Relaxed structures from a DFT study of a free-standing (110) film of 6 cation layers cut from tetragonal (P42/nmc) HfO2; indexed on a 3.6 × 3.6 × 5.2 Å cell, with 4 H2O taken up on each face per 26 Å² cell

They can include metastable forms, forms that only their symmetry keeps from distorting, and reference structures, such as a clean host or a free molecule. Many lattices were held, and may come from another functional. Learned potentials proposed many of the starting structures, and made any amorphous part.

A film (16 H, 12 Hf and 32 O atoms), relaxed in r2SCAN+rVV10:
60
Lattice="5.0421 0 0 0 5.1571 0 0 0 34.6" pbc="T T F"
H 2.955 0.911 7.043
H 4.538 0.958 7.02
O 1.252 1.679 7.33
O 3.766 0.476 7.368
H 1.317 2.638 7.406
H 1.176 1.382 8.281
H 3.622 1.362 8.942
H 4.001 4.276 8.888
H 2.317 2.789 9.737
H 0.228 0.178 9.768
O 4.123 4.263 9.849
O 0.925 0.884 9.853
O 3.441 1.674 9.853
O 1.6 3.464 9.875
Hf 0.023 2.578 10.991
Hf 2.506 5.147 11.012
O 3.869 1.068 12.236
O 1.357 1.527 12.242
O 3.683 3.643 12.198
O 1.159 4.105 12.257
Hf 0.002 0.028 13.528
Hf 2.531 2.596 13.519
O 1.248 1.059 14.787
O 3.767 1.552 14.79
O 1.291 3.636 14.795
O 3.802 4.129 14.769
Hf 2.527 0.011 16.038
Hf 0.01 2.594 16.037
O 3.783 1.051 17.31
O 1.265 1.554 17.296
O 3.782 3.629 17.29
O 1.265 4.133 17.303
Hf 0.01 0.016 18.562
Hf 2.527 2.589 18.561
O 1.29 1.058 19.805
O 3.801 1.551 19.832
O 1.247 3.638 19.813
O 3.767 4.132 19.81
Hf 2.53 0.018 21.081
Hf 0.001 2.607 21.072
O 1.157 1.528 22.343
O 3.681 1.065 22.402
O 3.866 3.647 22.364
O 1.354 4.106 22.357
Hf 0.021 0 23.609
Hf 2.504 2.569 23.588
O 1.598 0.886 24.725
O 0.922 3.463 24.746
O 3.439 4.253 24.747
O 4.12 1.685 24.752
H 0.225 2.757 24.832
H 2.315 0.212 24.862
H 3.998 1.698 25.713
H 3.619 3.942 25.658
H 1.173 3.963 26.318
H 1.314 0.064 27.19
O 3.763 3.061 27.233
O 1.249 4.262 27.268
H 2.952 3.495 27.557
H 4.535 3.543 27.58

A film (16 H, 12 Hf and 32 O atoms), relaxed in r2SCAN+rVV10:
60
Lattice="5.0421 0 0 0 5.1571 0 0 0 35" pbc="T T F"
H 0.519 4.192 6.987
H 2.101 4.239 7.009
O 3.805 3.47 7.303
O 1.291 4.676 7.331
H 3.74 2.511 7.385
H 3.883 3.772 8.252
H 1.06 0.886 8.86
H 1.439 3.797 8.913
H 2.745 2.372 9.711
H 4.834 4.983 9.74
O 0.939 0.898 9.821
O 3.462 1.697 9.849
O 1.62 3.487 9.824
O 4.137 4.277 9.827
Hf 2.556 0.014 10.985
Hf 5.039 2.583 10.965
O 3.903 1.054 12.232
O 1.378 1.517 12.172
O 3.706 3.633 12.217
O 1.192 4.093 12.206
Hf 2.532 2.563 13.492
Hf 0.019 5.132 13.502
O 1.26 1.031 14.744
O 3.771 1.525 14.771
O 1.293 3.607 14.758
O 3.815 4.101 14.763
Hf 0.011 2.568 16.013
Hf 2.538 5.151 16.011
O 3.795 1.026 17.282
O 1.277 1.53 17.268
O 3.798 3.606 17.277
O 1.276 4.11 17.272
Hf 2.533 2.569 18.536
Hf 0.016 5.142 18.538
O 1.29 1.036 19.791
O 3.809 1.527 19.798
O 1.246 3.61 19.781
O 3.771 4.105 19.789
Hf 2.54 0.001 21.049
Hf 0.012 2.568 21.054
O 3.884 3.629 22.341
O 1.363 4.092 22.32
O 3.683 1.054 22.358
O 1.16 1.499 22.354
Hf 2.493 2.594 23.561
Hf 5.035 5.119 23.585
O 1.588 0.893 24.745
O 4.106 1.667 24.706
O 0.901 3.47 24.685
O 3.417 4.25 24.739
H 0.201 2.782 24.805
H 2.706 4.938 24.862
H 1.366 1.12 25.666
H 3.95 1.633 25.66
H 3.545 3.575 26.328
O 3.617 3.044 27.162
H 2.72 2.718 27.345
O 0.996 1.784 27.395
H 0.141 2.278 27.378
H 0.859 1.06 28.013

A film (16 H, 12 Hf and 32 O atoms), relaxed in r2SCAN+rVV10:
60
Lattice="5.0421 0 0 0 5.1571 0 0 0 35.1" pbc="T T F"
H 2.968 0.897 7.045
H 4.55 0.943 7.023
O 1.264 1.668 7.341
O 3.779 0.459 7.367
H 1.328 2.627 7.424
H 1.186 1.366 8.29
H 3.632 1.342 8.95
H 4.01 4.253 8.895
H 2.326 2.768 9.748
H 0.237 0.157 9.779
O 0.933 0.863 9.866
O 3.451 1.652 9.861
O 1.61 3.443 9.887
O 4.132 4.241 9.856
Hf 0.032 2.558 11.002
Hf 2.517 5.127 11.022
O 3.879 1.051 12.244
O 3.693 3.626 12.207
O 1.366 1.51 12.256
O 1.167 4.089 12.266
Hf 0.016 0.014 13.539
Hf 2.541 2.582 13.529
O 1.259 1.047 14.802
O 3.78 1.54 14.798
O 1.304 3.623 14.804
O 3.816 4.115 14.78
Hf 0.026 2.578 16.049
Hf 2.543 5.155 16.048
O 3.801 1.037 17.315
O 1.281 1.541 17.314
O 3.8 3.617 17.302
O 1.282 4.12 17.311
Hf 0.025 0 18.574
Hf 2.545 2.581 18.572
O 1.3 1.045 19.83
O 3.82 1.535 19.833
O 1.257 3.62 19.818
O 3.78 4.114 19.82
Hf 2.55 0.007 21.086
Hf 0.025 2.576 21.089
O 3.692 1.061 22.397
O 1.17 1.505 22.389
O 3.892 3.634 22.372
O 1.372 4.098 22.355
Hf 2.502 2.6 23.599
Hf 0.001 5.124 23.618
O 0.908 3.474 24.718
O 1.595 0.896 24.774
O 4.113 1.674 24.759
O 3.426 4.259 24.766
H 0.212 2.786 24.864
H 2.711 4.943 24.888
H 1.385 1.119 25.7
H 3.923 1.584 25.7
H 3.597 3.624 26.368
O 3.574 3.143 27.233
O 1.178 1.842 27.419
H 2.035 2.335 27.42
H 4.483 2.841 27.397
H 1.286 1.148 28.077
